Relaxed surfaces of Tl3TaS2Se2 (P-421m)

Miller indices refer to the conventional cell with roughly a = 7.8 Å, c = 7.8 Å. A slab's termination, or an adsorbate's site, needn't be the most stable one. Unless it was free, the lattice is the bulk crystal's, which may come from another functional.

A (110) slab (8 S, 8 Se, 4 Ta and 12 Tl atoms), relaxed in r2SCAN+rVV10 with the first 8 atoms held:
32
Lattice="7.7746 0 0 0 10.9903 0 0 0 25.8903" pbc="T T F"
S 3.283 2.748 12.045
Se 7.191 8.243 12.17
Tl 2.028 0 12.945
Tl 5.746 0 12.945
Tl 2.028 5.495 12.945
Tl 5.746 5.495 12.945
Se 7.191 2.748 13.721
S 3.283 8.243 13.845
Tl 6.266 5.438 7.929
Tl 2.682 10.909 7.939
Se 7.208 8.28 8.235
S 3.444 2.702 8.383
Se 0.74 0.728 10.115
Ta 2.037 2.763 10.148
Se 0.553 4.668 10.197
S 4.608 6.353 10.157
Tl 1.836 7.948 10.226
Ta 5.809 8.281 10.18
Tl 5.806 2.5 10.321
S 4.411 10.063 10.287
S 4.411 4.568 15.603
Tl 5.806 7.995 15.569
S 4.608 0.858 15.734
Tl 1.836 2.453 15.664
Ta 5.809 2.786 15.71
Ta 2.037 8.259 15.743
Se 0.553 10.163 15.693
Se 0.74 6.223 15.776
S 3.444 8.197 17.507
Se 7.208 2.785 17.655
Tl 2.682 5.414 17.951
Tl 6.266 10.933 17.961

A (101) slab (8 S, 8 Se, 4 Ta and 12 Tl atoms), relaxed in r2SCAN+rVV10 with the first 8 atoms held:
32
Lattice="7.7713 0 0 0 10.9926 0 0 0 25.9558" pbc="T T F"
Se 1.394 1.353 12.149
S 5.192 6.897 12.073
Tl 0 9.563 12.89
Tl 3.886 9.619 12.946
Tl 0 4.13 12.953
Tl 3.886 4.186 13.009
Se 5.28 1.403 13.75
S 1.307 6.852 13.827
Tl 4.403 4.096 7.877
Tl 0.672 9.519 7.981
Se 5.314 6.943 8.271
S 1.485 1.301 8.363
Ta 0.077 1.373 10.126
S 6.637 10.447 10.101
Se 6.378 3.286 10.18
Se 2.608 4.888 10.168
Ta 3.892 6.933 10.203
Tl 3.886 1.069 10.253
Tl 7.656 6.65 10.323
S 2.491 8.716 10.304
Tl 3.859 6.598 15.538
S 2.503 3.226 15.649
Tl 7.671 1.143 15.701
Ta 3.89 1.433 15.734
Ta 0.068 6.88 15.73
Se 6.36 8.789 15.662
S 6.623 4.965 15.763
Se 2.609 10.379 15.761
S 5.236 1.404 17.543
Se 1.548 6.841 17.622
Tl 0.609 4.011 17.914
Tl 4.452 9.614 18.022

A (201) slab (12 S, 12 Se, 6 Ta and 18 Tl atoms), relaxed in r2SCAN+rVV10 with the first 18 atoms held:
48
Lattice="7.7713 0 0 0 17.383 0 0 0 27.3001" pbc="T T F"
S 6.465 8.651 11.613
S 2.579 7.001 12.211
Ta 3.886 5.245 12.794
Tl 0 5.294 12.819
Tl 0 13.914 12.783
Tl 3.886 13.986 12.819
S 1.307 16.773 12.751
Se 1.394 11.026 12.899
Se 2.491 3.379 13.42
Se 6.377 1.844 13.88
Se 5.28 11.58 14.401
S 5.192 5.833 14.549
Tl 0 8.62 14.481
Tl 3.886 8.692 14.517
Tl 3.886 17.312 14.481
Ta 0 17.361 14.506
S 6.465 15.605 15.089
S 2.579 13.955 15.687
Se 5.254 15.159 7.377
Tl 4.471 12.309 7.898
S 2.434 17.362 8.87
Tl 7.709 15.265 9.299
Ta 3.895 15.706 9.272
S 1.543 9.754 9.399
Tl 4.309 7.36 9.787
Se 2.667 13.714 9.89
Se 6.509 12.273 10.342
Se 5.257 4.612 10.931
Tl 3.746 1.58 11.026
Ta 0.082 10.348 10.969
S 5.255 16.328 11.017
Tl 7.56 1.262 11.062
Tl 3.879 10.585 11.195
Tl 7.764 12.021 16.105
Tl 3.675 3.961 16.238
Tl 7.632 3.643 16.274
S 1.37 6.278 16.283
Ta 3.968 12.258 16.331
Se 1.371 0.611 16.369
Se 2.623 10.333 16.958
Se 6.553 8.892 17.41
Tl 0.424 15.246 17.513
S 5.428 12.852 17.901
Ta 0.01 6.9 18.028
Tl 3.824 7.341 18.001
S 6.32 5.244 18.43
Tl 0.586 10.297 19.402
Se 1.368 7.447 19.923

A (100) slab (8 S, 8 Se, 4 Ta and 12 Tl atoms), relaxed in r2SCAN+rVV10 with the first 12 atoms held:
32
Lattice="7.7713 0 0 0 7.7746 0 0 0 29.3459" pbc="T T F"
Tl 0 2.028 12.73
Ta 3.886 1.973 12.73
Tl 0 5.746 12.73
Tl 3.886 5.826 12.73
S 5.192 3.283 14.037
Se 2.491 0.584 14.125
Se 6.377 7.191 15.221
S 1.307 4.491 15.309
Tl 0 1.948 16.616
Tl 3.886 2.028 16.616
Tl 3.886 5.746 16.616
Ta 0 5.801 16.616
Se 6.341 6.904 7.424
S 1.35 4.242 7.747
Tl 7.393 1.751 8.814
Ta 0.007 5.65 8.863
Tl 3.413 1.793 9.029
Tl 3.95 5.64 8.958
Se 1.35 7.223 10.174
S 6.443 4.421 10.251
Se 5.247 0.568 11.325
S 2.548 3.275 11.441
S 6.434 4.5 17.905
Se 1.361 7.207 18.021
S 2.558 3.354 19.095
Se 5.235 0.551 19.171
Tl 7.299 5.982 20.317
Tl 0.064 2.134 20.388
Ta 3.892 2.124 20.483
Tl 3.507 6.023 20.532
S 5.236 3.532 21.599
Se 2.455 0.87 21.922

A (001) slab (8 S, 8 Se, 4 Ta and 12 Tl atoms), relaxed in r2SCAN+rVV10 with the first 12 atoms held:
32
Lattice="7.7713 0 0 0 7.7713 0 0 0 29.2411" pbc="T T F"
Tl 3.886 0 12.682
Ta 0 3.886 12.706
Tl 0 0 12.761
Tl 3.886 3.886 12.761
S 6.465 2.579 14.017
S 1.307 5.192 14.017
S 2.579 1.307 15.225
S 5.192 6.465 15.225
Tl 0 0 16.48
Ta 3.886 0 16.535
Tl 3.886 3.886 16.48
Tl 0 3.886 16.559
S 2.565 1.321 7.546
S 5.206 6.451 7.546
Tl 0 0 8.713
Tl 3.886 3.886 8.713
Ta 3.886 0 8.786
Tl 0 3.886 8.988
Se 5.313 1.427 10.163
Se 2.459 6.344 10.163
Se 1.398 2.488 11.323
Se 6.374 5.283 11.323
Se 5.283 1.398 17.918
Se 2.488 6.374 17.918
Se 1.427 2.459 19.078
Se 6.344 5.313 19.078
Tl 3.886 0 20.253
Tl 0 0 20.528
Ta 0 3.886 20.455
Tl 3.886 3.886 20.528
S 6.451 2.565 21.695
S 1.321 5.206 21.695

A (101) slab (8 S, 8 Se, 4 Ta and 12 Tl atoms), relaxed in r2SCAN+rVV10 with the first 8 atoms held:
32
Lattice="7.7713 0 0 0 10.9926 0 0 0 26.0122" pbc="T T F"
S 5.192 6.897 12.129
Se 1.394 1.353 12.206
Tl 0 9.563 12.946
Tl 0 4.13 13.009
Tl 3.886 9.619 13.003
Tl 3.886 4.186 13.066
Se 5.28 1.403 13.806
S 1.307 6.852 13.883
Tl 0.39 4.096 7.99
Tl 4.247 4.117 7.997
Se 5.294 6.891 8.312
S 1.316 1.38 8.399
Tl 3.777 0.95 10.166
Ta 7.77 1.264 10.228
Se 6.349 3.239 10.232
Se 2.477 5.002 10.257
Ta 3.894 6.983 10.26
Tl 7.664 7.212 10.321
S 2.632 8.846 10.33
S 6.538 10.374 10.28
S 2.653 3.374 15.732
S 6.518 4.903 15.682
Tl 3.778 6.537 15.691
Ta 3.885 1.492 15.784
Tl 7.662 1.806 15.846
Ta 0.008 6.766 15.752
Se 6.363 8.747 15.756
Se 2.463 10.51 15.78
S 5.202 1.376 17.613
Se 1.408 6.858 17.7
Tl 0.362 9.632 18.015
Tl 4.275 9.653 18.023

A (201) slab (12 S, 12 Se, 6 Ta and 18 Tl atoms), relaxed in r2SCAN+rVV10 with the first 18 atoms held:
48
Lattice="7.7713 0 0 0 17.383 0 0 0 27.3001" pbc="T T F"
S 6.465 8.651 11.613
S 2.579 7.001 12.211
Ta 3.886 5.245 12.794
Tl 0 5.294 12.819
Tl 0 13.914 12.783
Tl 3.886 13.986 12.819
S 1.307 16.773 12.751
Se 1.394 11.026 12.899
Se 2.491 3.379 13.42
Se 6.377 1.844 13.88
Se 5.28 11.58 14.401
S 5.192 5.833 14.549
Tl 0 8.62 14.481
Tl 3.886 8.692 14.517
Tl 3.886 17.312 14.481
Ta 0 17.361 14.506
S 6.465 15.605 15.089
S 2.579 13.955 15.687
Se 5.365 15.131 7.425
Tl 4.375 12.369 7.91
Tl 0.482 12.233 7.969
S 2.575 0.076 8.808
S 1.335 9.836 9.269
Ta 3.932 15.742 9.256
Tl 0.011 15.729 9.409
Se 2.583 13.796 9.861
Se 6.401 12.259 10.37
Se 5.291 4.555 10.994
Ta 0.007 10.359 11.023
S 5.25 16.317 11.022
Tl 3.934 1.713 11.117
Tl 3.796 10.113 11.06
Tl 0.145 1.677 11.278
Tl 4.031 3.546 16.022
Tl 0.048 3.51 16.183
Tl 7.682 12.493 16.24
Se 1.406 0.668 16.306
S 1.364 6.289 16.278
Ta 3.893 12.247 16.278
Se 2.516 10.347 16.93
Se 6.469 8.811 17.439
Tl 3.897 6.878 17.891
Ta 0.047 6.864 18.044
S 5.22 12.77 18.031
S 6.461 5.147 18.492
Tl 4.368 10.373 19.331
Tl 0.489 10.238 19.391
Se 1.48 7.475 19.875

A (001) slab (8 S, 8 Se, 4 Ta and 12 Tl atoms), relaxed in r2SCAN+rVV10 with the first 12 atoms held:
32
Lattice="7.7713 0 0 0 7.7713 0 0 0 29.282" pbc="T T F"
Tl 0 0 12.613
Tl 3.886 3.886 12.613
Ta 3.886 0 12.668
Tl 0 3.886 12.693
Se 5.28 1.394 14.057
Se 2.491 6.377 14.057
Se 1.394 2.491 15.225
Se 6.377 5.28 15.225
Tl 3.886 0 16.589
Ta 0 3.886 16.614
Tl 0 0 16.669
Tl 3.886 3.886 16.669
Se 1.417 2.469 7.54
Se 6.354 5.302 7.54
Ta 0 3.886 8.846
Tl 0 0 8.943
Tl 3.886 3.886 8.943
Tl 3.886 0 9.002
S 6.439 2.554 10.152
S 1.332 5.218 10.152
S 2.579 1.307 11.358
S 5.192 6.465 11.358
S 6.465 2.579 17.924
S 1.307 5.192 17.924
S 2.554 1.332 19.13
S 5.218 6.439 19.13
Tl 0 0 20.339
Tl 0 3.886 20.28
Tl 3.886 3.886 20.339
Ta 3.886 0 20.436
Se 5.302 1.417 21.742
Se 2.469 6.354 21.742

A (110) slab (12 S, 12 Se, 6 Ta and 18 Tl atoms), relaxed in r2SCAN+rVV10 with the first 24 atoms held:
48
Lattice="7.7746 0 0 0 10.9903 0 0 0 31.3854" pbc="T T F"
S 3.283 2.748 12.045
Se 7.191 8.243 12.17
Tl 2.028 0 12.945
Tl 5.746 0 12.945
Tl 2.028 5.495 12.945
Tl 5.746 5.495 12.945
Se 7.191 2.748 13.721
S 3.283 8.243 13.845
S 4.491 0.9 15.693
Tl 1.948 2.748 15.693
Ta 5.801 2.748 15.693
S 4.491 4.595 15.693
Se 0.584 6.271 15.693
Ta 1.973 8.243 15.693
Tl 5.826 8.243 15.693
Se 0.584 10.215 15.693
S 3.283 8.243 17.541
Se 7.191 2.748 17.665
Tl 2.028 0 18.44
Tl 5.746 0 18.44
Tl 2.028 5.495 18.44
Tl 5.746 5.495 18.44
Se 7.191 8.243 19.216
S 3.283 2.748 19.34
Tl 6.276 5.446 7.932
Tl 2.704 10.945 7.924
Se 7.236 8.283 8.237
S 3.46 2.728 8.387
Se 0.744 0.745 10.091
Ta 2.042 2.778 10.144
S 4.604 6.379 10.14
Se 0.567 4.689 10.21
Tl 1.853 8.007 10.244
Ta 5.821 8.295 10.171
Tl 5.819 2.519 10.33
S 4.444 10.095 10.273
Tl 5.819 2.519 21.055
Tl 1.853 8.007 21.142
S 4.444 10.095 21.113
Ta 2.042 2.778 21.241
Se 0.567 4.689 21.176
S 4.604 6.379 21.245
Ta 5.821 8.295 21.214
Se 0.744 0.745 21.294
S 3.46 2.728 22.999
Se 7.236 8.283 23.148
Tl 6.276 5.446 23.453
Tl 2.704 10.945 23.461

A (101) slab (12 S, 12 Se, 6 Ta and 18 Tl atoms), relaxed in r2SCAN+rVV10 with the first 24 atoms held:
48
Lattice="7.7713 0 0 0 10.9926 0 0 0 31.4521" pbc="T T F"
Se 1.394 1.353 12.149
S 5.192 6.897 12.073
Tl 0 9.563 12.89
Tl 3.886 9.619 12.946
Tl 0 4.13 12.953
Tl 3.886 4.186 13.009
Se 5.28 1.403 13.75
S 1.307 6.852 13.827
Tl 3.886 6.816 15.638
Ta 3.886 1.4 15.719
S 2.579 3.25 15.721
S 6.465 5.004 15.675
Ta 0 6.855 15.677
Se 6.377 8.823 15.673
Se 2.491 10.424 15.723
Tl 0 1.439 15.758
S 5.192 1.403 17.569
Se 1.394 6.852 17.646
Tl 0 4.069 18.386
Tl 3.886 4.125 18.443
Tl 0 9.628 18.449
Tl 3.886 9.685 18.506
Se 5.28 6.902 19.246
S 1.307 1.358 19.323
Tl 4.419 4.115 7.873
Tl 0.679 9.536 7.98
Se 5.33 6.959 8.273
S 1.491 1.319 8.364
Ta 0.08 1.386 10.124
Se 2.609 4.906 10.149
S 6.633 10.465 10.088
Se 6.386 3.304 10.191
Ta 3.899 6.945 10.198
Tl 3.89 1.09 10.256
Tl 7.667 6.673 10.333
S 2.506 8.735 10.304
Tl 3.862 1.125 21.032
Se 6.371 3.316 21.147
S 2.516 8.741 21.148
Ta 0.07 1.4 21.228
Tl 7.683 6.667 21.187
Ta 3.899 6.944 21.236
Se 2.611 4.902 21.277
S 6.618 10.484 21.273
S 5.254 6.918 23.037
Se 1.553 1.366 23.117
Tl 0.613 9.529 23.413
Tl 4.469 4.137 23.522
